Relaxed crystal structures

Lu3InC (Pm-3m), relaxed in PBEsol:
{"group": "Pm-3m", "cell": {"a": 4.713}, "sites": [["In", "1a", 0, 0, 0], ["C", "1b", 0.5, 0.5, 0.5], ["Lu", "3c", 0, 0.5, 0.5]]}

Er3InC (Pm-3m), relaxed in r2SCAN:
{"group": "Pm-3m", "cell": {"a": 4.841}, "sites": [["In", "1a", 0, 0, 0], ["C", "1b", 0.5, 0.5, 0.5], ["Er", "3c", 0, 0.5, 0.5]]}

Lu3GaC (Pm-3m), relaxed in PBEsol:
{"group": "Pm-3m", "cell": {"a": 4.65}, "sites": [["Ga", "1a", 0, 0, 0], ["C", "1b", 0.5, 0.5, 0.5], ["Lu", "3c", 0, 0.5, 0.5]]}

Lu3InC (Cmcm), relaxed in r2SCAN:
{"group": "Cmcm", "cell": {"a": 3.534, "b": 12.751, "c": 9.712}, "sites": [["Lu", "4c", 0, 0.033, 0.25], ["Lu", "8f", 0, 0.376, 0.034], ["In", "4c", 0, 0.7479, 0.25], ["C", "4a", 0, 0, 0]]}

Lu3InC (P63/mmc), relaxed in r2SCAN:
{"group": "P6_3/mmc", "cell": {"a": 6.663, "c": 5.767}, "sites": [["Lu", "6h", 0.1589, 0.3178, 0.25], ["In", "2d", "1/3", "2/3", 0.75], ["C", "2a", 0, 0, 0]]}
